Relaxed structures: Im-3m Ta(110) on Fd-3m YPt2(110)

11 cells of Ta(110) on 2 of YPt2(110), with [1-13] along [1-10]; the film is strained by −1.2% and −1.2% in the plane and +1.4% along its normal. The learned potential PET-MAD placed the film on the substrate, for up to three pairs of terminations. DFT then relaxed up to 6 Å on each side of the interface, with the rest of the substrate held and the rest of the film rigid, and the same atoms of each slab alone.

The interface (Pt40Ta55Y20), relaxed in r2SCAN+rVV10:
115
Lattice="5.3971 0 0 0 15.2653 0 0 0 38.4" pbc="T T F"
Y 2.7 3.676 7.656
Y 0.004 5.869 7.654
Y 2.7 11.309 7.656
Y 0.004 13.501 7.654
Pt 4.052 0.95 7.985
Pt 1.351 0.961 7.985
Pt 1.351 8.593 7.985
Pt 4.052 8.582 7.985
Pt 5.393 3.143 8.593
Pt 2.696 6.404 8.597
Pt 5.393 10.775 8.593
Pt 2.696 14.036 8.597
Pt 1.355 4.763 10.275
Pt 4.054 4.778 10.273
Pt 1.355 12.396 10.275
Pt 4.054 12.411 10.273
Y 0.008 0.009 10.367
Y 2.706 1.896 10.368
Y 0.008 7.641 10.367
Y 2.706 9.529 10.368
Pt 5.395 2.851 11.547
Pt 2.699 6.691 11.547
Pt 5.395 10.484 11.547
Pt 2.699 14.323 11.547
Pt 1.349 0.954 12.915
Pt 4.048 0.954 12.915
Y 2.699 3.816 12.915
Y 0 5.724 12.915
Pt 1.349 8.587 12.915
Pt 4.048 8.587 12.915
Y 2.699 11.449 12.915
Y 0 13.357 12.915
Pt 0 2.862 14.264
Pt 2.699 6.679 14.264
Pt 0 10.495 14.264
Pt 2.699 14.311 14.264
Pt 1.388 4.756 15.64
Pt 4.087 4.766 15.636
Y 0.008 7.607 15.631
Y 2.691 9.568 15.633
Pt 1.315 12.413 15.639
Pt 4.013 12.409 15.641
Y 2.713 1.94 15.656
Y 5.381 15.232 15.66
Pt 0.089 2.719 16.905
Pt 2.779 6.774 16.9
Pt 5.321 10.396 16.902
Pt 2.608 14.452 16.907
Pt 1.347 8.579 18.227
Pt 4.038 0.961 18.259
Y 5.048 5.867 18.444
Y 2.25 3.73 18.463
Y 3.05 11.294 18.459
Y 0.445 13.423 18.456
Pt 4.046 8.578 18.997
Pt 1.342 0.946 19.084
Pt 4.781 3.157 19.448
Pt 3.321 14.018 19.447
Pt 2.328 6.455 19.502
Pt 0.368 10.699 19.506
Ta 1.345 8.565 21.201
Ta 5.198 0.243 21.283
Ta 2.903 1.617 21.277
Ta 3.414 4.426 21.437
Ta 4.677 12.708 21.433
Ta 0.861 5.719 21.513
Ta 3.869 7.2 21.49
Ta 4.225 9.929 21.489
Ta 1.835 11.403 21.526
Ta 0.571 2.948 21.623
Ta 2.128 14.171 21.622
Ta 1.35 0.929 23.753
Ta 4.308 2.296 23.78
Ta 4.813 5.079 23.814
Ta 2.357 6.475 23.793
Ta 5.308 7.889 23.77
Ta 2.786 9.233 23.77
Ta 0.341 10.647 23.795
Ta 3.283 12.044 23.816
Ta 3.787 14.827 23.779
Ta 1.919 3.731 23.856
Ta 0.779 13.392 23.855
Ta 5.274 0.235 26.153
Ta 2.821 1.622 26.153
Ta 0.368 3.01 26.153
Ta 3.312 4.398 26.153
Ta 0.859 5.786 26.153
Ta 3.802 7.173 26.153
Ta 1.349 8.561 26.153
Ta 4.293 9.949 26.153
Ta 1.84 11.337 26.153
Ta 4.784 12.724 26.153
Ta 2.33 14.112 26.153
Ta 1.349 0.929 28.541
Ta 4.292 2.317 28.541
Ta 1.839 3.705 28.541
Ta 4.783 5.092 28.541
Ta 2.33 6.48 28.541
Ta 5.274 7.868 28.541
Ta 2.821 9.256 28.541
Ta 0.367 10.643 28.541
Ta 3.311 12.031 28.541
Ta 0.858 13.419 28.541
Ta 3.802 14.807 28.541
Ta 5.272 0.231 30.78
Ta 2.819 1.619 30.78
Ta 0.366 3.007 30.78
Ta 3.31 4.394 30.78
Ta 0.856 5.782 30.78
Ta 3.8 7.17 30.78
Ta 1.347 8.558 30.78
Ta 4.291 9.945 30.78
Ta 1.838 11.333 30.78
Ta 4.782 12.721 30.78
Ta 2.328 14.109 30.78

The strained slab of Im-3m Ta(110) alone (Ta55), relaxed in r2SCAN+rVV10:
55
Lattice="5.3971 0 0 0 15.2653 0 0 0 22.4" pbc="T T F"
Ta 5.274 0.224 6.572
Ta 2.82 1.611 6.572
Ta 0.367 2.999 6.572
Ta 3.311 4.386 6.572
Ta 0.858 5.774 6.573
Ta 3.802 7.162 6.573
Ta 1.348 8.55 6.572
Ta 4.293 9.938 6.572
Ta 1.839 11.326 6.572
Ta 4.783 12.713 6.572
Ta 2.33 14.101 6.572
Ta 2.82 9.243 8.85
Ta 0.858 13.407 8.85
Ta 1.348 0.917 8.85
Ta 4.292 2.305 8.85
Ta 1.839 3.692 8.85
Ta 4.783 5.08 8.85
Ta 2.33 6.468 8.85
Ta 5.274 7.856 8.85
Ta 0.367 10.631 8.85
Ta 3.311 12.019 8.85
Ta 3.802 14.794 8.85
Ta 5.274 0.223 11.202
Ta 2.821 1.611 11.202
Ta 0.367 2.999 11.202
Ta 3.311 4.386 11.202
Ta 0.858 5.774 11.202
Ta 3.802 7.162 11.202
Ta 1.349 8.55 11.202
Ta 4.293 9.937 11.202
Ta 1.839 11.325 11.202
Ta 4.783 12.713 11.202
Ta 2.33 14.101 11.202
Ta 1.348 0.917 13.589
Ta 4.292 2.305 13.589
Ta 1.839 3.693 13.589
Ta 4.783 5.081 13.589
Ta 2.329 6.469 13.589
Ta 5.273 7.856 13.589
Ta 2.82 9.244 13.589
Ta 0.367 10.632 13.589
Ta 3.311 12.02 13.589
Ta 0.858 13.407 13.589
Ta 3.801 14.795 13.589
Ta 5.272 0.22 15.829
Ta 2.819 1.607 15.829
Ta 0.365 2.995 15.829
Ta 3.309 4.383 15.829
Ta 0.856 5.771 15.829
Ta 3.8 7.158 15.829
Ta 1.347 8.546 15.829
Ta 4.29 9.934 15.829
Ta 1.837 11.322 15.829
Ta 4.781 12.71 15.829
Ta 2.328 14.097 15.829

The interface (Pt40Ta55Y20), relaxed in r2SCAN+rVV10:
115
Lattice="5.3971 0 0 0 15.2653 0 0 0 38.4" pbc="T T F"
Pt 2.7 7.082 7.236
Pt 2.7 14.715 7.236
Y 0.003 7.428 8.226
Y 0.003 15.06 8.226
Y 2.7 1.998 8.274
Y 2.7 9.631 8.274
Pt 1.338 4.702 8.646
Pt 4.061 4.707 8.647
Pt 1.338 12.335 8.646
Pt 4.061 12.34 8.647
Pt 5.395 2.526 9.346
Pt 5.395 10.158 9.346
Pt 2.697 6.668 9.798
Pt 2.697 14.301 9.798
Pt 1.348 0.966 11.08
Pt 4.051 0.961 11.083
Y 2.702 3.785 11.085
Y 0.003 5.72 11.107
Pt 1.348 8.598 11.08
Pt 4.051 8.593 11.083
Y 2.702 11.418 11.085
Y 0.003 13.352 11.107
Pt 0.001 2.923 12.297
Pt 0.001 10.556 12.297
Pt 2.697 6.707 12.437
Pt 2.697 14.34 12.437
Y 0 0 13.721
Y 2.699 1.908 13.721
Pt 1.349 4.77 13.721
Pt 4.048 4.77 13.721
Y 0 7.633 13.721
Y 2.699 9.541 13.721
Pt 1.349 12.403 13.721
Pt 4.048 12.403 13.721
Pt 2.658 14.399 15.028
Pt 5.392 2.842 15.088
Pt 2.746 6.751 15.062
Pt 5.371 10.448 15.079
Y 2.617 3.823 16.238
Y 2.761 11.478 16.275
Pt 3.912 1.026 16.445
Pt 1.564 8.699 16.418
Y 0.045 13.379 16.432
Pt 1.226 0.914 16.529
Y 5.32 5.761 16.53
Pt 4.237 8.508 16.62
Pt 2.775 14.057 17.619
Pt 2.583 6.297 17.667
Pt 0.286 10.702 17.821
Pt 5.156 3.014 17.877
Y 5.153 0.163 19.029
Y 2.362 2.188 18.977
Y 0.726 7.932 19.062
Y 3.317 10.056 19.088
Pt 0.912 4.894 19.497
Pt 1.654 12.32 19.466
Pt 4.413 12.705 19.469
Pt 3.626 4.6 19.563
Pt 3.577 7.364 19.892
Pt 2.419 14.791 20.096
Ta 4.433 2.65 21.712
Ta 0.262 10.882 21.705
Ta 1.936 3.949 21.784
Ta 4.817 5.385 21.806
Ta 3.212 12.244 21.822
Ta 1.344 1.165 21.926
Ta 2.164 6.688 21.932
Ta 0.75 13.577 21.861
Ta 5.134 8.18 22
Ta 2.659 9.447 21.962
Ta 3.914 15.154 22.077
Ta 2.84 1.888 24.196
Ta 0.382 3.26 24.176
Ta 3.322 4.636 24.186
Ta 0.805 6.012 24.232
Ta 3.712 7.413 24.233
Ta 4.218 10.21 24.192
Ta 1.755 11.586 24.188
Ta 4.709 12.966 24.204
Ta 2.289 14.351 24.236
Ta 5.289 0.505 24.294
Ta 1.269 8.812 24.251
Ta 1.308 1.167 26.567
Ta 4.252 2.555 26.567
Ta 1.798 3.942 26.567
Ta 4.742 5.33 26.567
Ta 2.289 6.718 26.567
Ta 5.233 8.106 26.567
Ta 2.78 9.494 26.567
Ta 0.327 10.881 26.567
Ta 3.27 12.269 26.567
Ta 0.817 13.657 26.567
Ta 3.761 15.045 26.567
Ta 5.232 0.474 28.955
Ta 2.779 1.861 28.955
Ta 0.326 3.249 28.955
Ta 3.27 4.637 28.955
Ta 0.817 6.025 28.955
Ta 3.76 7.412 28.955
Ta 1.307 8.8 28.955
Ta 4.251 10.188 28.955
Ta 1.798 11.576 28.955
Ta 4.742 12.963 28.955
Ta 2.288 14.351 28.955
Ta 1.306 1.163 31.194
Ta 4.25 2.551 31.194
Ta 1.796 3.939 31.194
Ta 4.74 5.327 31.194
Ta 2.287 6.715 31.194
Ta 5.231 8.102 31.194
Ta 2.778 9.49 31.194
Ta 0.325 10.878 31.194
Ta 3.268 12.266 31.194
Ta 0.815 13.653 31.194
Ta 3.759 15.041 31.194

The interface (Pt40Ta55Y20), relaxed in r2SCAN+rVV10:
115
Lattice="5.3971 0 0 0 15.2653 0 0 0 38.4" pbc="T T F"
Pt 5.391 2.519 7.427
Pt 2.693 7.035 7.433
Pt 5.391 10.152 7.427
Pt 2.693 14.668 7.433
Y 2.693 2.052 8.35
Y 5.394 7.498 8.356
Y 2.693 9.685 8.35
Y 5.394 15.131 8.356
Pt 1.345 4.776 8.696
Pt 4.043 4.769 8.696
Pt 1.345 12.409 8.696
Pt 4.043 12.401 8.696
Pt 0.001 2.881 10.007
Pt 2.699 6.658 10.012
Pt 0.001 10.514 10.007
Pt 2.699 14.291 10.012
Pt 1.353 0.957 11.308
Pt 4.052 0.952 11.31
Y 2.7 3.793 11.291
Y 0 5.747 11.293
Pt 1.353 8.589 11.308
Pt 4.052 8.584 11.31
Y 2.7 11.426 11.291
Y 0 13.379 11.293
Pt 0 2.862 12.642
Pt 2.699 6.679 12.642
Pt 0 10.495 12.642
Pt 2.699 14.311 12.642
Y 0 0 13.991
Y 2.699 1.908 13.991
Pt 1.349 4.77 13.991
Pt 4.048 4.77 13.991
Y 0 7.633 13.991
Y 2.699 9.541 13.991
Pt 1.349 12.403 13.991
Pt 4.048 12.403 13.991
Pt 2.689 6.673 15.329
Pt 0.012 10.5 15.328
Pt 5.396 2.852 15.359
Pt 2.701 14.321 15.36
Y 2.761 3.839 16.583
Y 0.056 5.672 16.568
Pt 1.35 8.586 16.626
Pt 4.048 8.588 16.582
Y 2.647 11.502 16.568
Y 5.339 13.334 16.581
Pt 1.351 0.954 16.684
Pt 4.049 0.954 16.717
Pt 0.054 2.91 18.145
Pt 2.793 6.669 18.052
Pt 5.307 10.506 18.05
Pt 2.649 14.265 18.146
Y 0.046 7.615 19.056
Y 2.657 9.563 19.057
Y 2.735 2 19.154
Y 5.363 15.169 19.152
Pt 1.651 4.734 19.435
Pt 1.06 12.435 19.435
Pt 4.355 4.96 19.508
Pt 3.754 12.219 19.509
Ta 0.249 3.034 21.511
Ta 2.469 14.149 21.507
Ta 3.658 7.213 21.591
Ta 4.46 9.969 21.586
Ta 3.121 4.36 21.718
Ta 0.657 5.787 21.708
Ta 2.062 11.393 21.71
Ta 4.995 12.823 21.718
Ta 1.36 8.59 21.842
Ta 5.328 0.306 21.97
Ta 2.792 1.61 21.973
Ta 1.758 3.749 24.043
Ta 2.276 6.519 24.024
Ta 0.445 10.664 24.024
Ta 0.963 13.434 24.042
Ta 1.36 0.959 24.141
Ta 4.295 2.38 24.088
Ta 4.702 5.137 24.055
Ta 5.242 7.889 24.055
Ta 2.876 9.294 24.055
Ta 3.415 12.046 24.055
Ta 3.823 14.803 24.086
Ta 5.286 0.265 26.419
Ta 2.833 1.652 26.419
Ta 0.379 3.04 26.419
Ta 3.323 4.428 26.419
Ta 0.87 5.816 26.419
Ta 3.814 7.203 26.419
Ta 1.361 8.591 26.419
Ta 4.304 9.979 26.419
Ta 1.851 11.367 26.419
Ta 4.795 12.755 26.419
Ta 2.342 14.142 26.419
Ta 1.36 0.959 28.807
Ta 4.304 2.347 28.807
Ta 1.851 3.735 28.807
Ta 4.794 5.122 28.807
Ta 2.341 6.51 28.807
Ta 5.285 7.898 28.807
Ta 2.832 9.286 28.807
Ta 0.379 10.673 28.807
Ta 3.322 12.061 28.807
Ta 0.869 13.449 28.807
Ta 3.813 14.837 28.807
Ta 5.284 0.261 31.046
Ta 2.83 1.649 31.046
Ta 0.377 3.037 31.046
Ta 3.321 4.424 31.046
Ta 0.868 5.812 31.046
Ta 3.812 7.2 31.046
Ta 1.358 8.588 31.046
Ta 4.302 9.976 31.046
Ta 1.849 11.363 31.046
Ta 4.793 12.751 31.046
Ta 2.34 14.139 31.046
